Relaxed structures from a DFT study of these cases:
- W on In's site near the interface of amorphous Al2O3 on amorphous In3GaZn2O8
- W on In's site with added H near the interface of amorphous Al2O3 on amorphous In3GaZn2O8

They can include metastable forms and reference structures, such as a clean host or a free molecule. Learned potentials proposed many of the starting structures, and made any amorphous part.

A periodic cell (Al52Ga10In29O158WZn20, charge +3), relaxed in r2SCAN:
270
Lattice="11 0 0 0 11 0 0 0 26.1985" pbc="T T T"
O 0.383 10.134 0.203
In 8.322 3.504 0.316
O 7.546 9.438 0.288
In 2.54 3.776 0.584
O 5.609 7.119 0.65
Zn 6.872 0.201 0.746
Zn 3.566 0.384 0.751
O 9.272 5.187 1.003
In 9.449 9.178 1.048
Ga 5.755 5.231 1.065
In 3.539 7.471 1.114
O 5.995 3.175 1.2
O 1.392 7.796 1.202
O 3.871 5.217 1.445
In 0.115 6.114 1.381
Zn 0.005 2.545 1.572
O 9.141 2.287 1.78
O 3.317 9.728 1.754
O 3.347 2.081 1.922
Zn 1.373 9.763 1.934
O 1.058 4.031 2.278
O 9.473 7.547 2.41
O 5.894 0.105 2.457
O 0.866 0.882 2.519
O 8.944 10.57 2.556
Zn 8.466 5.772 2.66
In 5.355 2.108 2.829
O 6.536 5.62 2.808
O 4.043 7.304 3.207
Ga 2.333 1.613 3.413
Zn 4.119 5.173 3.403
Ga 10.395 0.197 3.488
Zn 8.821 2.758 3.58
O 0.617 6.588 3.649
O 0.295 9.526 3.646
In 4.309 9.526 3.581
O 9.419 4.541 4.014
In 7.369 10.63 3.989
Ga 10.245 7.815 4.091
O 7.152 1.856 4.151
O 3.509 0.427 4.294
O 4.705 3.51 4.281
In 0.644 4.514 4.293
Zn 2.383 7.163 4.281
O 6.143 9.009 4.356
In 6.367 6.936 4.559
O 10.101 1.563 4.667
O 1.77 2.635 4.846
O 2.699 5.326 4.839
O 8.551 7.212 4.994
O 3.022 8.744 5.261
Zn 1.264 9.55 5.341
O 8.841 10.228 5.52
In 6.268 2.987 5.678
O 6.823 5.066 5.697
O 10.901 8.205 5.912
In 8.946 5.141 6.002
In 3.177 3.845 6.126
Zn 3.702 0.479 6.189
O 0.078 4.911 6.305
In 8.994 1.115 6.421
Zn 0.955 1.683 6.363
O 5.266 7.016 6.42
O 6.575 0.509 6.475
O 4.514 2.247 6.697
O 8.116 3.057 6.765
In 8.908 8.491 6.764
O 1.571 10.752 6.831
Zn 0.414 6.64 7.033
In 3.909 8.269 7.189
Zn 5.889 5.495 7.38
O 4.497 10.292 7.496
O 10.555 1.67 7.635
O 2.014 2.875 7.609
O 9.314 6.56 7.623
O 7.046 9.034 7.729
O 1.853 7.855 7.882
O 4.212 4.654 8.083
W 6.386 10.694 8.055
Ga 0.94 9.595 8.15
O 8.064 0.743 8.356
In 3.806 2.529 8.702
O 10.164 9.238 8.687
In 7.923 2.929 8.86
O 6.854 4.799 8.968
In 0.368 2.972 9.053
Zn 8.704 5.684 9.229
O 5.418 0.856 9.286
O 4.641 8.487 9.435
O 9.57 3.975 9.621
Zn 2.136 7.604 9.849
O 2.817 1.17 9.93
O 1.716 9.686 9.851
O 7.12 10.166 10.007
In 3.796 10.344 10.007
In 4.823 5.146 10.098
In 8.999 0.065 10.198
O 1.822 3.756 10.313
Ga 10.148 8.148 10.298
O 10.561 1.404 10.447
O 8.513 7.227 10.415
In 6.617 8.238 10.386
O 4.575 3.148 10.616
O 0.448 6.911 10.567
Zn 1.151 0.396 10.768
O 7.813 1.923 10.751
O 3.184 6.39 10.911
Zn 5.943 1.806 11.08
O 5.982 6.392 11.277
Ga 2.861 2.713 11.533
O 9.94 9.58 11.498
In 1.414 5.327 11.791
In 9.301 2.882 11.86
O 3.69 9.633 12.036
Zn 7.994 6.26 12.154
O 1.968 1.272 12.32
In 4.413 7.487 12.273
O 10.896 3.974 12.391
O 7.958 4.433 12.538
O 6.188 8.688 12.517
O 5.218 1.267 12.748
O 2.963 4.128 12.724
Zn 5.378 10.394 12.975
O 9.961 1.382 13.321
Ga 9.909 8.994 13.277
O 8.634 7.624 13.381
Ga 0.776 1.422 13.681
O 0.596 8.364 13.681
In 2.395 9.483 13.677
O 0.924 5.669 13.952
O 3.371 7.556 13.975
Al 10.965 4.23 14.124
O 5.658 3.932 14.194
Al 7.531 4.204 14.25
Ga 5.84 2.101 14.259
Zn 3.796 4.47 14.356
O 7.659 2.402 14.473
In 7.111 8.472 14.556
O 1.249 10.934 14.623
O 0.929 2.897 14.741
O 6.292 10.393 14.697
O 9.369 9.912 14.803
O 9.415 4.524 14.908
Al 0.727 7.08 14.91
In 9.09 1.07 15.252
O 7.263 5.718 15.291
O 3.042 9.387 15.708
O 10.167 7.241 15.785
O 5.202 1.557 15.939
O 4.021 5.77 15.871
Al 8.953 5.938 15.92
Al 3.616 7.635 15.857
O 5.597 7.678 15.9
O 1.889 6.884 16.186
Al 6.099 0.045 16.313
O 2.985 3.53 16.266
Al 9.738 8.941 16.294
Al 1.799 10.509 16.318
Al 5.751 5.84 16.355
Al 1.198 2.646 16.521
O 8.05 8.454 16.596
O 10.356 2.068 16.682
Al 2.342 5.197 16.689
O 7.781 0.38 16.803
O 2.03 1.143 16.887
O 0.248 9.696 16.949
Al 4.501 2.868 16.97
O 0.611 4.319 17.043
O 5.722 4.168 17.183
O 5.461 9.825 17.4
Al 9.748 3.554 17.458
O 8.853 5.123 17.476
Al 6.515 8.265 17.483
O 3.824 7.749 17.844
O 8.009 2.858 17.858
O 6.596 6.403 17.939
Al 7.239 4.442 18.108
O 2.557 10.242 18.206
Al 7.88 1.203 18.373
O 2.523 5.307 18.437
Al 4.06 9.395 18.366
O 4.167 2.031 18.461
Al 2.501 1.125 18.726
Al 0.795 9.606 18.694
O 1.387 2.578 18.804
Al 2.691 6.962 18.95
Al 1.097 4.378 19.104
O 6.431 0.586 19.192
O 10.151 3.49 19.239
O 1.302 7.988 19.173
O 6.806 8.549 19.24
O 10.13 9.089 19.314
O 9.302 0.873 19.384
O 0.011 5.738 19.503
O 0.772 0.21 19.569
Al 10.857 1.85 19.566
Al 7.192 6.817 19.68
O 7.476 4.747 19.864
Al 10.641 7.436 19.944
Al 5.029 1.538 19.963
Al 9.404 5.043 20.033
O 8.897 6.812 20.055
O 4.509 9.366 20.152
Al 6.359 9.987 20.313
Al 9.452 10.351 20.298
O 3.325 0.868 20.407
O 3.425 6.791 20.536
O 5.871 2.848 20.94
O 1.848 4.308 20.885
O 5.914 6.404 20.863
O 7.946 10.209 21.107
O 0.422 1.91 21.295
Al 6.092 4.657 21.302
Al 4.808 7.774 21.29
O 5.531 0.367 21.426
Al 0.93 0.195 21.474
Al 3.763 10.472 21.511
Al 2.944 5.501 21.626
O 2.048 9.827 21.571
O 9.756 4.677 21.741
O 0.132 7.426 21.658
O 10.389 10.415 21.771
O 6.154 8.775 21.976
Al 1.392 3.093 22.084
O 4.357 4.585 22.207
Al 6.417 1.713 22.259
Al 1.694 8.154 22.405
Al 0.153 5.759 22.56
O 3.627 8.286 22.589
O 8.114 2.147 22.686
Al 7.563 9.498 22.674
O 7.146 4.782 22.816
O 1.926 6.324 22.796
Al 8.701 3.873 22.905
O 2.782 2.395 22.98
O 0.701 4.068 23.312
O 3.937 10.889 23.344
O 0.981 0.429 23.474
Al 4.13 3.407 23.515
O 8.999 8.856 23.506
Al 10.466 9.992 23.464
O 5.57 2.371 23.694
O 7.032 10.975 23.656
Al 2.622 0.878 23.898
O 0.759 8.805 23.888
O 10.158 5.932 24.02
O 5.028 6.413 24.113
Al 8.346 1.224 24.23
Al 6.565 5.705 24.238
Al 4.138 7.868 24.209
Al 5.371 10.742 24.371
Al 9.319 7.36 24.483
O 9.786 0.284 24.603
O 9.27 3.504 24.558
O 5.384 9.045 24.841
Al 10.957 4.144 24.889
O 7.604 7.04 24.856
O 4.009 3.405 25.302
Al 0.469 0.736 25.358
O 2.837 8.049 25.373
O 2.297 0.798 25.591
Al 5.678 2.601 25.606
O 6.569 4.542 25.588
Al 1.054 8.447 25.641
O 7.439 1.755 25.665
O 5.166 0.744 25.841
O 0.332 2.483 25.829
Al 6.568 8.148 25.82
O 10.293 7.811 25.886
O 1.054 5.056 25.976

A periodic cell (Al52Ga10In29O158WZn20, charge +3), relaxed in r2SCAN:
270
Lattice="11 0 0 0 11 0 0 0 26.1985" pbc="T T T"
O 0.384 10.133 0.203
In 8.321 3.504 0.317
O 7.548 9.438 0.287
In 2.54 3.775 0.584
O 5.61 7.119 0.65
Zn 6.873 0.201 0.747
Zn 3.567 0.384 0.752
O 9.273 5.187 1.002
In 9.45 9.178 1.048
Ga 5.755 5.231 1.065
In 3.539 7.471 1.114
O 5.995 3.175 1.2
O 1.393 7.796 1.202
O 3.871 5.217 1.445
In 0.116 6.113 1.381
Zn 0.005 2.545 1.572
O 9.142 2.286 1.78
O 3.318 9.727 1.755
O 3.347 2.081 1.922
Zn 1.374 9.762 1.934
O 1.058 4.031 2.278
O 9.473 7.547 2.409
O 5.894 0.105 2.456
O 0.867 0.882 2.519
O 8.944 10.57 2.555
Zn 8.466 5.773 2.659
In 5.356 2.108 2.829
O 6.537 5.62 2.807
O 4.043 7.303 3.208
Ga 2.334 1.612 3.413
Zn 4.119 5.173 3.402
Ga 10.395 0.197 3.488
Zn 8.821 2.758 3.58
O 0.617 6.588 3.649
O 0.295 9.526 3.646
In 4.309 9.525 3.582
O 9.419 4.541 4.014
In 7.369 10.63 3.989
Ga 10.245 7.815 4.09
O 7.152 1.856 4.152
O 3.511 0.428 4.293
O 4.706 3.51 4.28
In 0.644 4.514 4.293
Zn 2.383 7.163 4.282
O 6.144 9.009 4.354
In 6.367 6.935 4.559
O 10.102 1.563 4.666
O 1.77 2.634 4.846
O 2.699 5.325 4.838
O 8.551 7.212 4.994
O 3.022 8.744 5.261
Zn 1.263 9.551 5.341
O 8.841 10.229 5.52
In 6.267 2.988 5.678
O 6.823 5.066 5.697
O 10.9 8.205 5.911
In 8.945 5.142 6.001
In 3.177 3.846 6.127
Zn 3.707 0.48 6.188
O 0.078 4.912 6.305
In 8.995 1.116 6.421
Zn 0.957 1.682 6.364
O 5.267 7.017 6.42
O 6.572 0.509 6.474
O 4.514 2.249 6.697
O 8.116 3.058 6.764
In 8.907 8.491 6.763
O 1.571 10.752 6.831
Zn 0.413 6.64 7.033
In 3.909 8.269 7.188
Zn 5.888 5.496 7.38
O 4.496 10.292 7.498
O 10.556 1.671 7.635
O 2.014 2.877 7.609
O 9.313 6.561 7.623
O 7.045 9.034 7.728
O 1.853 7.855 7.882
O 4.211 4.656 8.084
W 6.386 10.695 8.056
Ga 0.94 9.596 8.15
O 8.064 0.743 8.355
In 3.805 2.53 8.703
O 10.162 9.239 8.688
In 7.922 2.929 8.859
O 6.853 4.799 8.968
In 0.367 2.974 9.052
Zn 8.703 5.684 9.229
O 5.419 0.857 9.285
O 4.642 8.486 9.435
O 9.569 3.976 9.621
Zn 2.135 7.604 9.848
O 2.817 1.169 9.928
O 1.715 9.686 9.851
O 7.121 10.166 10.006
In 3.796 10.343 10.005
In 4.823 5.146 10.098
In 9.001 0.065 10.195
O 1.822 3.756 10.313
Ga 10.147 8.148 10.297
O 10.562 1.405 10.447
O 8.512 7.227 10.415
In 6.617 8.239 10.386
O 4.574 3.149 10.617
O 0.447 6.91 10.566
Zn 1.152 0.398 10.766
O 7.814 1.922 10.751
O 3.184 6.391 10.911
Zn 5.944 1.806 11.08
O 5.982 6.393 11.278
Ga 2.861 2.716 11.534
O 9.939 9.58 11.497
In 1.413 5.329 11.79
In 9.301 2.882 11.859
O 3.689 9.635 12.035
Zn 7.995 6.26 12.153
O 1.968 1.274 12.319
In 4.413 7.489 12.272
O 10.895 3.975 12.39
O 7.958 4.433 12.538
O 6.188 8.69 12.517
O 5.219 1.268 12.749
O 2.963 4.131 12.725
Zn 5.377 10.396 12.974
O 9.961 1.383 13.321
Ga 9.909 8.995 13.277
O 8.634 7.624 13.381
Ga 0.776 1.423 13.679
O 0.597 8.367 13.681
In 2.395 9.485 13.677
O 0.923 5.671 13.95
O 3.372 7.558 13.975
Al 10.964 4.232 14.122
O 5.659 3.932 14.196
Ga 5.84 2.102 14.259
Al 7.532 4.204 14.251
Zn 3.796 4.471 14.357
O 7.659 2.402 14.474
In 7.11 8.472 14.556
O 1.25 10.937 14.623
O 0.93 2.899 14.739
O 6.291 10.393 14.697
O 9.37 9.913 14.803
O 9.416 4.525 14.908
Al 0.727 7.081 14.91
In 9.091 1.07 15.252
O 7.264 5.719 15.291
O 3.041 9.388 15.708
O 10.167 7.242 15.785
O 5.202 1.557 15.94
O 4.022 5.771 15.871
Al 8.954 5.939 15.92
Al 3.616 7.636 15.857
O 5.597 7.679 15.901
O 1.89 6.884 16.185
Al 6.1 0.045 16.313
O 2.986 3.531 16.265
Al 9.739 8.942 16.294
Al 1.799 10.511 16.318
Al 5.752 5.841 16.355
Al 1.198 2.647 16.519
O 8.051 8.455 16.596
O 10.357 2.069 16.681
Al 2.343 5.198 16.689
O 7.782 0.38 16.803
O 2.03 1.145 16.888
O 0.249 9.697 16.95
Al 4.501 2.869 16.97
O 0.612 4.319 17.044
O 5.723 4.169 17.183
O 5.462 9.826 17.4
Al 9.749 3.554 17.458
O 8.854 5.123 17.476
Al 6.516 8.266 17.483
O 3.824 7.749 17.844
O 8.01 2.858 17.857
O 6.597 6.403 17.939
Al 7.24 4.442 18.107
O 2.557 10.243 18.206
Al 7.881 1.203 18.373
O 2.524 5.307 18.438
Al 4.061 9.396 18.367
O 4.168 2.032 18.461
Al 2.502 1.126 18.726
Al 0.795 9.606 18.694
O 1.388 2.578 18.807
Al 2.692 6.962 18.95
Al 1.098 4.378 19.105
O 6.432 0.586 19.192
O 10.152 3.49 19.24
O 1.303 7.989 19.174
O 6.807 8.549 19.24
O 10.13 9.089 19.315
O 9.303 0.874 19.384
O 0.012 5.738 19.503
O 0.772 0.21 19.571
Al 10.857 1.85 19.568
Al 7.193 6.817 19.68
O 7.477 4.747 19.864
Al 10.642 7.436 19.945
Al 5.03 1.538 19.963
Al 9.405 5.043 20.033
O 8.898 6.812 20.055
O 4.509 9.366 20.152
Al 6.36 9.988 20.314
Al 9.453 10.351 20.298
O 3.326 0.868 20.407
O 3.426 6.791 20.537
O 5.872 2.848 20.941
O 1.849 4.308 20.886
O 5.915 6.404 20.863
O 7.947 10.209 21.107
O 0.423 1.91 21.297
Al 6.093 4.657 21.302
Al 4.809 7.774 21.291
O 5.532 0.367 21.427
Al 0.931 0.195 21.475
Al 3.764 10.473 21.512
Al 2.944 5.501 21.627
O 2.049 9.827 21.572
O 9.757 4.677 21.741
O 0.133 7.425 21.659
O 10.39 10.414 21.772
O 6.155 8.776 21.976
Al 1.393 3.093 22.084
O 4.358 4.585 22.207
Al 6.418 1.713 22.259
Al 1.695 8.154 22.405
Al 0.154 5.759 22.561
O 3.628 8.286 22.59
O 8.116 2.148 22.685
Al 7.564 9.499 22.674
O 7.147 4.782 22.817
O 1.927 6.324 22.797
Al 8.703 3.873 22.906
O 2.783 2.395 22.981
O 0.702 4.068 23.313
O 3.939 10.889 23.344
O 0.982 0.429 23.475
Al 4.131 3.407 23.515
O 9 8.856 23.506
Al 10.467 9.992 23.465
O 5.571 2.372 23.694
O 7.034 10.978 23.656
Al 2.623 0.878 23.899
O 0.76 8.804 23.888
O 10.156 5.93 24.02
O 5.029 6.413 24.113
Al 8.349 1.228 24.23
Al 6.566 5.705 24.238
Al 4.139 7.868 24.209
Al 5.373 10.743 24.371
Al 9.32 7.36 24.483
O 9.787 0.285 24.603
O 9.271 3.499 24.558
O 5.386 9.045 24.84
Al 10.958 4.142 24.89
O 7.605 7.04 24.856
O 4.01 3.405 25.302
Al 0.47 0.736 25.358
O 2.838 8.049 25.373
O 2.298 0.797 25.591
Al 5.679 2.6 25.606
O 6.569 4.542 25.588
Al 1.054 8.446 25.641
O 7.44 1.755 25.666
O 5.167 0.744 25.842
O 0.334 2.483 25.83
Al 6.569 8.149 25.82
O 10.294 7.811 25.885
O 1.055 5.056 25.975

A periodic cell (Al52Ga10In29O158WZn20, charge +3), relaxed in r2SCAN:
270
Lattice="11 0 0 0 11 0 0 0 26.1985" pbc="T T T"
O 0.37 10.135 0.194
In 8.318 3.479 0.32
O 7.549 9.431 0.258
In 2.531 3.756 0.593
Zn 6.892 0.196 0.742
Zn 3.554 0.397 0.731
O 5.613 7.102 0.651
O 9.265 5.158 1.006
In 9.439 9.18 1.045
Ga 5.747 5.208 1.076
In 3.534 7.448 1.084
O 5.984 3.148 1.215
O 1.39 7.799 1.196
O 3.859 5.21 1.429
In 0.083 6.132 1.356
Zn 0.004 2.504 1.579
O 3.302 9.731 1.705
O 9.139 2.261 1.783
O 3.33 2.076 1.903
Zn 1.361 9.773 1.928
O 1.084 3.945 2.301
O 5.923 0.077 2.437
O 9.432 7.529 2.375
O 8.913 10.57 2.546
O 0.89 0.839 2.563
Zn 8.453 5.744 2.659
In 5.32 2.062 2.844
O 6.527 5.602 2.816
O 4.035 7.295 3.175
Ga 2.348 1.631 3.43
Zn 4.087 5.186 3.391
Ga 10.367 0.183 3.488
In 4.319 9.548 3.495
Zn 8.806 2.73 3.581
O 0.57 6.535 3.585
O 0.229 9.487 3.601
O 9.395 4.519 4.024
In 7.355 10.617 4.012
Ga 10.213 7.783 4.053
O 3.72 0.546 4.215
O 7.124 1.838 4.189
Zn 2.326 7.161 4.167
O 4.702 3.545 4.251
In 0.635 4.472 4.288
O 6.108 9.005 4.348
In 6.35 6.947 4.54
O 10.076 1.553 4.659
O 2.667 5.344 4.836
O 1.781 2.609 4.886
O 8.54 7.212 4.968
O 2.909 8.813 5.07
Zn 1.152 9.58 5.315
O 8.845 10.227 5.509
In 6.307 3.144 5.609
O 6.836 5.173 5.743
O 10.894 8.141 5.867
Zn 4.337 0.581 6.021
In 8.969 5.151 6.011
In 3.165 3.873 6.143
O 0.098 4.885 6.304
In 8.975 1.111 6.421
Zn 0.999 1.627 6.43
O 5.155 7.042 6.369
O 6.363 0.256 6.487
O 4.65 2.396 6.714
O 8.118 3.08 6.729
In 8.934 8.476 6.737
O 1.345 10.707 6.822
In 3.781 8.37 6.942
Zn 0.427 6.619 7.018
Zn 5.823 5.577 7.395
O 4.326 10.306 7.494
O 10.51 1.732 7.649
O 2.055 2.852 7.626
O 9.357 6.556 7.626
O 7.145 8.946 7.741
O 1.854 7.87 7.861
O 4.181 4.704 8.11
Ga 0.918 9.596 8.181
W 6.304 10.494 8.169
O 7.954 0.7 8.27
In 3.864 2.52 8.694
O 10.159 9.246 8.741
In 7.904 2.931 8.816
O 6.847 4.829 8.944
In 0.378 3.021 9.041
Zn 8.689 5.696 9.22
O 5.405 0.828 9.323
O 5.118 8.97 9.354
O 9.554 3.984 9.604
Zn 2.111 7.602 9.817
O 1.746 9.691 9.859
O 2.794 1.241 9.961
O 7.273 10.175 10.049
In 9.093 0.093 10.054
In 4.862 5.158 10.106
In 3.781 10.418 10.051
O 1.81 3.818 10.317
O 10.598 1.435 10.442
Ga 10.171 8.162 10.351
O 8.576 7.193 10.476
O 4.599 3.162 10.613
O 0.472 6.918 10.591
In 6.753 8.289 10.569
O 7.834 1.94 10.695
Zn 1.16 0.409 10.808
O 3.249 6.483 10.853
Zn 5.972 1.791 11.069
O 5.999 6.422 11.299
Ga 2.861 2.746 11.504
O 9.996 9.615 11.515
In 9.309 2.878 11.831
In 1.418 5.355 11.8
O 3.696 9.617 12.046
Zn 8.09 6.225 12.206
O 1.983 1.31 12.342
In 4.438 7.464 12.326
O 10.876 4.006 12.386
O 7.953 4.409 12.552
O 6.181 8.696 12.612
O 5.237 1.274 12.745
O 2.994 4.184 12.691
Zn 5.357 10.408 13.017
O 9.965 1.405 13.332
Ga 9.927 9.03 13.286
O 8.648 7.656 13.381
Ga 0.779 1.432 13.692
O 0.598 8.367 13.703
In 2.393 9.476 13.682
O 0.924 5.672 13.963
O 3.355 7.542 13.993
Al 10.956 4.235 14.12
O 5.652 3.932 14.211
Ga 5.837 2.099 14.268
Al 7.526 4.197 14.266
Zn 3.789 4.474 14.36
O 7.651 2.403 14.503
In 7.133 8.495 14.591
O 1.25 10.936 14.623
O 0.933 2.914 14.742
O 6.296 10.415 14.722
O 9.366 9.919 14.821
O 9.413 4.529 14.917
Al 0.723 7.081 14.927
In 9.087 1.075 15.26
O 7.264 5.721 15.299
O 3.044 9.39 15.711
O 10.162 7.243 15.799
O 4.02 5.774 15.882
Al 8.953 5.937 15.933
Al 3.614 7.636 15.872
O 5.599 7.682 15.912
O 5.194 1.562 15.951
O 1.886 6.887 16.203
Al 6.098 0.058 16.337
O 2.983 3.536 16.266
Al 9.741 8.945 16.311
Al 1.801 10.514 16.32
Al 5.751 5.844 16.362
Al 1.195 2.652 16.523
O 8.052 8.461 16.618
O 10.357 2.074 16.684
Al 2.34 5.199 16.697
O 7.784 0.383 16.819
O 2.028 1.149 16.887
Al 4.498 2.876 16.976
O 0.253 9.699 16.953
O 0.609 4.322 17.053
O 5.721 4.172 17.191
O 5.458 9.829 17.412
Al 9.747 3.555 17.466
O 8.852 5.124 17.487
Al 6.51 8.267 17.495
O 8.008 2.861 17.866
O 6.596 6.404 17.947
O 3.821 7.751 17.851
Al 7.237 4.443 18.116
O 2.555 10.245 18.206
Al 7.879 1.208 18.385
O 2.523 5.305 18.445
Al 4.056 9.398 18.373
O 4.162 2.038 18.465
Al 2.498 1.128 18.728
Al 0.795 9.607 18.698
O 1.384 2.577 18.809
Al 2.687 6.961 18.954
Al 1.093 4.378 19.109
O 6.426 0.589 19.195
O 10.15 3.49 19.246
O 1.3 7.99 19.18
O 6.801 8.547 19.25
O 10.125 9.088 19.309
O 9.3 0.874 19.391
O 0.007 5.74 19.504
O 0.769 0.209 19.572
Al 10.854 1.849 19.572
Al 7.19 6.816 19.688
O 7.475 4.747 19.872
Al 10.639 7.436 19.948
Al 5.023 1.539 19.966
Al 9.402 5.043 20.038
O 8.894 6.813 20.065
O 4.503 9.365 20.155
Al 6.353 9.988 20.318
Al 9.446 10.347 20.297
O 3.322 0.866 20.407
O 3.422 6.787 20.539
O 5.866 2.847 20.941
O 1.838 4.308 20.891
O 5.909 6.402 20.867
O 7.942 10.206 21.109
O 0.416 1.908 21.299
Al 6.087 4.655 21.307
Al 4.804 7.772 21.289
O 5.526 0.366 21.427
Al 0.924 0.192 21.479
Al 3.758 10.47 21.512
Al 2.939 5.498 21.629
O 2.045 9.823 21.57
O 9.755 4.674 21.746
O 0.13 7.42 21.662
O 10.385 10.404 21.767
O 6.147 8.774 21.977
Al 1.386 3.09 22.088
O 4.352 4.582 22.209
Al 6.41 1.712 22.26
Al 1.692 8.15 22.405
Al 0.153 5.753 22.567
O 3.624 8.28 22.587
O 8.109 2.141 22.682
Al 7.557 9.492 22.674
O 7.141 4.775 22.82
O 1.924 6.32 22.801
Al 8.696 3.866 22.905
O 2.781 2.391 22.974
O 0.7 4.061 23.323
O 3.933 10.882 23.344
O 0.977 0.427 23.464
Al 4.126 3.404 23.518
O 8.992 8.842 23.503
Al 10.455 9.978 23.458
O 5.567 2.37 23.695
O 7.026 10.967 23.655
Al 2.618 0.876 23.891
O 0.754 8.803 23.886
O 10.158 5.924 24.027
O 5.023 6.399 24.118
Al 8.338 1.215 24.223
Al 6.559 5.688 24.248
Al 4.136 7.856 24.203
Al 5.367 10.73 24.373
Al 9.312 7.35 24.484
O 9.778 0.275 24.588
O 9.259 3.498 24.556
O 5.378 9.031 24.84
Al 10.946 4.131 24.897
O 7.601 7.022 24.858
Al 0.457 0.731 25.342
O 4 3.393 25.303
O 2.827 8.035 25.357
O 2.281 0.801 25.579
Al 5.67 2.591 25.613
O 6.558 4.521 25.596
Al 1.049 8.449 25.638
O 7.437 1.741 25.662
O 5.162 0.737 25.836
O 0.306 2.468 25.831
Al 6.564 8.135 25.817
O 10.291 7.803 25.885
O 1.038 5.037 25.996
